Relaxed structures: Pm-3m ScPt(110) on Fd-3m CoAl2O4(110)

3 cells of ScPt(110) on 1 of CoAl2O4(110), with [1-11] along [1-10]; the film is strained by +0.4% and +0.4% in the plane and −0.2% along its normal. The learned potential PET-MAD placed the film on the substrate, for up to three pairs of terminations. DFT then relaxed up to 6 Å on each side of the interface, with the rest of the substrate held and the rest of the film rigid, and the same atoms of each slab alone.

The interface (28 Al, 14 Co, 56 O, 15 Pt and 15 Sc atoms), relaxed in r2SCAN+rVV10:
128
Lattice="5.7049 0 0 0 8.0679 0 0 0 44.8" pbc="T T F"
O 2.859 3.457 6.753
O 2.854 6.868 7.233
Al 2.854 5.051 7.28
Co 2.853 2.072 8.057
O 1.371 0.87 8.504
O 4.334 0.868 8.506
O 1.527 5.236 8.508
O 4.176 5.238 8.511
Co 5.703 4.154 8.641
Al 1.568 7.185 8.575
Al 4.139 7.184 8.579
O 0.001 7.143 9.565
Al 0 1.057 9.705
O 2.852 6.906 9.855
O 0 2.91 10.01
O 2.853 3.168 10.009
Al 2.852 5.024 9.973
O 1.244 1.122 11.29
O 4.46 1.121 11.289
Al 1.44 2.994 11.283
Al 4.265 2.995 11.283
O 1.56 4.929 11.317
O 4.144 4.93 11.317
Co 0 6.098 11.278
Co 2.852 0.091 11.357
O 0 2.91 12.551
O 2.852 3.141 12.551
Al 0 1.008 12.715
Al 2.852 5.042 12.715
O 2.852 6.944 12.878
O 0 7.175 12.878
O 1.263 0.893 14.141
O 4.442 0.893 14.141
Co 2.852 2.017 14.141
Co 0 4.034 14.141
O 1.59 5.158 14.141
O 4.115 5.158 14.141
Al 1.426 7.059 14.141
Al 4.279 7.059 14.141
O 2.852 6.944 15.404
O 0 7.175 15.404
Al 0 1.008 15.567
Al 2.852 5.042 15.567
O 0 2.91 15.731
O 2.852 3.141 15.731
Co 2.852 0 16.994
O 1.263 1.124 16.994
O 4.442 1.124 16.994
Al 1.426 3.025 16.994
Al 4.279 3.025 16.994
O 1.59 4.927 16.994
O 4.115 4.927 16.994
Co 0 6.051 16.994
O 0 2.91 18.256
O 2.852 3.141 18.256
Al 0 1.008 18.42
Al 2.852 5.042 18.42
O 2.852 6.944 18.583
O 0 7.175 18.583
O 1.263 0.893 19.846
O 4.442 0.893 19.846
Co 2.852 2.017 19.846
Co 0 4.034 19.846
O 1.59 5.158 19.846
O 4.115 5.158 19.846
Al 1.426 7.059 19.846
Al 4.279 7.059 19.846
O 2.852 6.944 21.109
O 0 7.175 21.109
Al 0 1.008 21.272
Al 2.852 5.042 21.272
O 0 2.91 21.436
O 2.852 3.141 21.436
Co 2.847 0.083 22.627
O 1.244 1.143 22.7
O 4.46 1.132 22.696
Al 1.416 3.026 22.716
Al 4.284 3.018 22.713
O 1.58 4.922 22.693
O 4.123 4.922 22.677
Co 0 6.054 22.708
O 5.695 2.957 24.016
O 2.848 3.15 23.976
Al 2.863 5.011 24.071
O 2.809 6.887 24.134
Al 0.011 1.088 24.226
O 0.026 7.137 24.371
Al 4.165 7.169 25.346
O 4.367 0.837 25.423
O 1.356 0.858 25.442
Al 1.523 7.14 25.391
O 4.205 5.34 25.462
Co 2.854 1.992 25.623
O 1.614 5.11 25.637
Co 5.662 3.98 25.779
O 3.846 3.259 26.709
O 2.819 7.057 26.702
Al 3.056 4.957 26.82
Sc 4.318 2.554 28.501
Sc 2.496 7.794 28.562
Pt 1.456 2.473 28.938
Sc 0.466 5.195 28.905
Pt 5.313 7.891 28.987
Pt 3.324 5.155 29.213
Sc 0.514 1.17 31.043
Pt 3.365 1.167 31.039
Sc 2.347 3.749 31.142
Sc 4.35 6.634 31.15
Pt 5.169 3.889 31.15
Pt 1.526 6.521 31.159
Pt 1.46 2.501 33.404
Sc 4.312 2.501 33.404
Sc 0.509 5.19 33.404
Pt 3.361 5.19 33.404
Sc 2.41 7.88 33.404
Pt 5.263 7.88 33.404
Sc 0.51 1.155 35.687
Pt 3.362 1.155 35.728
Sc 2.411 3.844 35.687
Pt 5.264 3.844 35.728
Pt 1.461 6.533 35.728
Sc 4.313 6.534 35.687
Pt 1.459 2.501 37.771
Pt 3.36 5.19 37.771
Pt 5.262 7.879 37.771
Sc 4.31 2.504 38.02
Sc 0.507 5.194 38.02
Sc 2.409 7.883 38.02

The strained slab of Pm-3m ScPt(110) alone (15 Pt and 15 Sc atoms), relaxed in r2SCAN+rVV10:
30
Lattice="5.7049 0 0 0 8.0679 0 0 0 22.4" pbc="T T F"
Sc 4.269 2.531 6.583
Sc 0.466 5.221 6.583
Sc 2.367 7.91 6.583
Pt 1.417 2.527 6.833
Pt 3.319 5.216 6.833
Pt 5.22 7.906 6.833
Sc 0.468 1.183 8.917
Pt 3.322 1.183 8.873
Sc 2.37 3.872 8.917
Pt 5.224 3.872 8.873
Pt 1.421 6.562 8.873
Sc 4.271 6.561 8.917
Pt 1.415 2.531 11.2
Sc 4.268 2.531 11.2
Sc 0.465 5.22 11.2
Pt 3.317 5.22 11.2
Sc 2.366 7.91 11.2
Pt 5.219 7.91 11.2
Sc 0.465 1.185 13.484
Pt 3.318 1.185 13.524
Sc 2.367 3.874 13.484
Pt 5.22 3.874 13.524
Pt 1.416 6.563 13.524
Sc 4.269 6.564 13.484
Pt 1.414 2.531 15.567
Pt 3.316 5.22 15.567
Pt 5.218 7.909 15.567
Sc 4.266 2.534 15.817
Sc 0.463 5.224 15.817
Sc 2.364 7.913 15.817
